Relaxed structures: P6/mmm YGa2(10-11) on Amm2 KNbO3(010)

2 cells of YGa2(10-11) on 2 of KNbO3(010), with [1-210] along [100]; the film is strained by +4.3% and −4.8% in the plane and +0.7% along its normal. The learned potential PET-MAD placed the film on the substrate, for up to three pairs of terminations. DFT then relaxed up to 6 Å on each side of the interface, with the rest of the substrate held and the rest of the film rigid, and the same atoms of each slab alone.

The interface (20 Ga, 14 K, 14 Nb, 42 O and 10 Y atoms), relaxed in r2SCAN+rVV10:
100
Lattice="3.9654 0 0 0 11.4028 0 0 0 46.08" pbc="T T F"
O 1.984 1.568 6.538
O 1.984 7.27 6.538
K 0.002 0.03 7.503
K 0.002 5.731 7.503
O 0 3.104 7.794
O 0 8.806 7.794
Nb 1.982 2.7 7.892
Nb 1.982 8.402 7.892
O 1.983 4.515 9.123
O 1.983 10.216 9.123
O 1.982 1.567 9.326
O 1.982 7.269 9.326
Nb 1.997 5.601 10.64
Nb 1.997 11.302 10.64
O 3.964 0.091 10.663
K 0.003 2.858 10.688
O 3.964 5.793 10.663
K 0.003 8.559 10.688
O 1.983 1.504 12.081
O 1.983 4.355 12.056
O 1.983 7.205 12.081
O 1.983 10.056 12.056
Nb 1.983 2.756 13.489
O 0 2.938 13.489
K 0 5.684 13.489
Nb 1.983 8.457 13.489
O 0 8.639 13.489
K 0 11.385 13.489
O 1.983 1.504 14.897
O 1.983 4.355 14.923
O 1.983 7.205 14.897
O 1.983 10.056 14.923
O 0 0.087 16.331
K 0 2.833 16.331
Nb 1.983 5.606 16.331
O 0 5.788 16.331
K 0 8.534 16.331
Nb 1.983 11.308 16.331
O 1.983 4.355 17.739
O 1.983 10.056 17.739
O 1.983 1.504 17.764
O 1.983 7.205 17.764
Nb 1.983 2.756 19.172
O 0 2.938 19.172
K 0 5.684 19.172
Nb 1.983 8.457 19.172
O 0 8.639 19.172
K 0 11.385 19.172
O 1.981 1.479 20.626
O 1.984 7.147 20.596
O 1.983 4.298 20.689
O 1.982 10.037 20.697
K 0.004 8.543 21.917
K 3.964 2.893 21.992
Nb 1.981 5.652 21.992
Nb 1.981 11.392 21.978
O 3.963 0.129 22.088
O 0.001 5.741 22.096
O 1.983 7.274 23.361
O 1.981 1.655 23.515
O 1.976 10.296 23.609
O 1.983 4.483 23.668
Nb 2.01 8.585 24.627
O 3.963 8.782 24.669
Nb 1.981 2.923 24.836
K 0 0.1 24.889
K 0.006 5.907 25.141
O 3.963 3.064 25.221
O 1.971 7.648 26.234
O 1.98 1.859 26.475
Y 3.961 2.49 27.548
Ga 1.976 4.763 27.976
Ga 3.955 10.387 28.047
Y 1.972 8.283 28.267
Ga 1.972 0.091 28.85
Ga 3.958 5.835 28.838
Ga 1.974 2.22 30.179
Ga 3.956 7.566 30.581
Y 1.974 5.29 31.1
Y 3.956 11.072 31.074
Ga 3.957 2.735 31.486
Ga 1.973 8.533 31.469
Ga 3.956 4.351 33.336
Ga 1.974 10.053 33.336
Y 1.974 2.029 33.722
Y 3.956 7.731 33.722
Ga 1.974 5.412 34.112
Ga 3.956 11.114 34.112
Ga 3.955 1.076 36.075
Ga 1.973 6.777 36.075
Y 3.958 4.434 36.405
Y 1.975 10.135 36.405
Ga 1.973 2.176 36.851
Ga 3.956 7.877 36.851
Ga 1.974 3.622 38.871
Ga 3.957 9.323 38.871
Y 3.955 1.264 39.099
Y 1.973 6.965 39.099
Ga 3.956 4.872 39.515
Ga 1.974 10.573 39.515

The strained slab of P6/mmm YGa2(10-11) alone (20 Ga and 10 Y atoms), relaxed in r2SCAN+rVV10:
30
Lattice="3.9654 0 0 0 11.4028 0 0 0 25.6" pbc="T T F"
Ga 1.976 4.863 6.964
Ga 3.958 10.565 6.963
Y 3.959 2.751 7.414
Y 1.976 8.452 7.414
Ga 1.976 0.314 7.71
Ga 3.958 6.016 7.71
Ga 1.976 1.91 9.597
Ga 3.959 7.611 9.598
Y 1.977 5.276 10.09
Y 3.959 10.978 10.09
Ga 3.959 2.843 10.519
Ga 1.977 8.545 10.519
Ga 3.96 4.336 12.411
Ga 1.977 10.038 12.411
Y 1.977 2.014 12.797
Y 3.96 7.716 12.797
Ga 1.977 5.398 13.186
Ga 3.96 11.099 13.186
Ga 3.959 1.061 15.15
Ga 1.976 6.763 15.15
Y 3.962 4.419 15.48
Y 1.979 10.12 15.48
Ga 1.977 2.161 15.925
Ga 3.959 7.863 15.925
Ga 1.978 3.607 17.946
Ga 3.96 9.309 17.946
Y 3.959 1.249 18.173
Y 1.976 6.951 18.173
Ga 3.96 4.857 18.589
Ga 1.977 10.558 18.589
